Relaxed structures: P6/mmm SrPd5(0001) on P63/mmc Ru(0001)

1 cell of SrPd5(0001) on 4 of Ru(0001), with [2-1-10] along [11-20]; the film is strained by +0.2% and +0.2% in the plane and +0.0% along its normal. The learned potential PET-MAD placed the film on the substrate, for up to three pairs of terminations. DFT then relaxed up to 6 Å on each side of the interface, with the rest of the substrate held and the rest of the film rigid, and the same atoms of each slab alone.

The interface (15 Pd, 24 Ru and 3 Sr atoms), relaxed in r2SCAN+rVV10:
42
Lattice="5.3983 0 0 -2.6992 4.6751 0 0 0 38.4" pbc="T T F"
Ru 0.001 1.557 7.371
Ru 2.7 1.557 7.371
Ru -1.349 3.895 7.371
Ru 1.35 3.895 7.371
Ru 1.35 0.779 9.423
Ru 4.049 0.779 9.423
Ru 0 3.117 9.423
Ru 2.699 3.117 9.423
Ru -0.001 1.557 11.575
Ru 2.699 1.557 11.575
Ru -1.35 3.895 11.575
Ru 1.349 3.895 11.575
Ru 1.34 0.783 13.717
Ru 4.039 0.782 13.706
Ru -0.009 3.121 13.706
Ru 2.687 3.122 13.707
Ru 0.001 1.556 15.84
Ru 2.697 1.557 15.839
Ru -1.35 3.896 15.839
Ru 1.35 3.894 15.831
Ru 1.347 0.779 17.882
Ru 4.049 0.766 17.887
Ru 0.011 3.122 17.887
Ru 2.688 3.122 17.888
Pd -0.01 1.563 20.076
Pd 2.698 1.56 20.075
Pd -1.353 3.895 20.076
Sr 1.35 3.895 22.235
Pd 1.349 0.779 22.273
Pd -1.344 2.333 22.275
Pd -0.003 1.559 24.467
Pd 2.696 1.561 24.468
Pd -1.354 3.897 24.467
Pd 1.348 0.779 26.645
Pd -1.35 2.339 26.644
Sr 1.347 3.895 26.567
Pd -0.002 1.558 28.816
Pd 2.7 1.558 28.815
Pd -1.35 3.897 28.815
Sr 1.347 3.898 30.715
Pd 1.35 0.784 31.022
Pd -1.35 2.341 31.02

The strained slab of P6/mmm SrPd5(0001) alone (15 Pd and 3 Sr atoms), relaxed in r2SCAN+rVV10:
18
Lattice="5.3983 0 0 -2.6992 4.6751 0 0 0 24" pbc="T T F"
Pd 0.005 1.558 6.576
Pd 2.704 1.557 6.575
Pd -1.345 3.895 6.576
Sr 1.354 3.894 8.582
Pd 1.356 0.776 8.749
Pd -1.347 2.337 8.749
Pd 0.004 1.556 10.898
Pd 2.703 1.557 10.899
Pd -1.346 3.894 10.898
Sr 1.352 3.892 12.997
Pd 1.353 0.775 13.075
Pd -1.345 2.335 13.074
Pd 0.003 1.555 15.246
Pd 2.705 1.555 15.245
Pd -1.345 3.894 15.245
Sr 1.352 3.895 17.145
Pd 1.355 0.781 17.452
Pd -1.346 2.338 17.451

The interface (15 Pd, 24 Ru and 3 Sr atoms), relaxed in r2SCAN+rVV10:
42
Lattice="5.3983 0 0 -2.6992 4.6751 0 0 0 38.4" pbc="T T F"
Ru 0.001 1.557 7.317
Ru 2.7 1.557 7.317
Ru -1.349 3.895 7.317
Ru 1.35 3.895 7.317
Ru 1.35 0.779 9.37
Ru 4.049 0.779 9.37
Ru 0 3.117 9.37
Ru 2.699 3.117 9.37
Ru -0.001 1.557 11.521
Ru 2.699 1.557 11.521
Ru -1.35 3.895 11.521
Ru 1.349 3.895 11.521
Ru 4.038 0.784 13.649
Ru 1.34 0.777 13.654
Ru -0.013 3.123 13.659
Ru 2.695 3.123 13.654
Ru 0.011 1.563 15.777
Ru 2.676 1.57 15.778
Ru -1.353 3.896 15.779
Ru 1.349 3.881 15.777
Ru 4.041 0.782 17.755
Ru 1.337 0.837 17.868
Ru 0.052 3.085 17.865
Ru 2.64 3.095 17.868
Pd -1.344 3.889 20.047
Pd 1.346 2.336 20.119
Sr 4.048 0.775 20.744
Pd 1.348 0.772 22.366
Pd -0.004 3.115 22.357
Pd 2.701 3.115 22.365
Pd 1.337 2.34 24.558
Pd -1.341 3.886 24.563
Sr 4.047 0.775 24.711
Pd 1.347 0.776 26.754
Pd -0.003 3.113 26.754
Pd 2.699 3.111 26.755
Pd 1.349 2.339 28.913
Pd -1.347 3.897 28.913
Sr 4.049 0.78 29.012
Pd 1.349 0.779 31.105
Pd -0.005 3.117 31.105
Pd 2.696 3.115 31.103

The strained slab of P6/mmm SrPd5(0001) alone (15 Pd and 3 Sr atoms), relaxed in r2SCAN+rVV10:
18
Lattice="5.3983 0 0 -2.6992 4.6751 0 0 0 24" pbc="T T F"
Pd 1.347 2.335 6.531
Pd -1.359 3.897 6.531
Sr 4.042 0.778 6.862
Pd 1.343 0.778 8.755
Pd -0.007 3.116 8.753
Pd 2.692 3.116 8.755
Pd 1.339 2.337 10.927
Pd -1.353 3.892 10.927
Sr 4.042 0.777 11.005
Pd 1.342 0.777 13.101
Pd -0.008 3.114 13.1
Pd 2.694 3.112 13.101
Pd 1.345 2.34 15.26
Pd -1.352 3.897 15.259
Sr 4.044 0.781 15.358
Pd 2.692 3.116 17.45
Pd 1.344 0.78 17.451
Pd -0.009 3.117 17.451
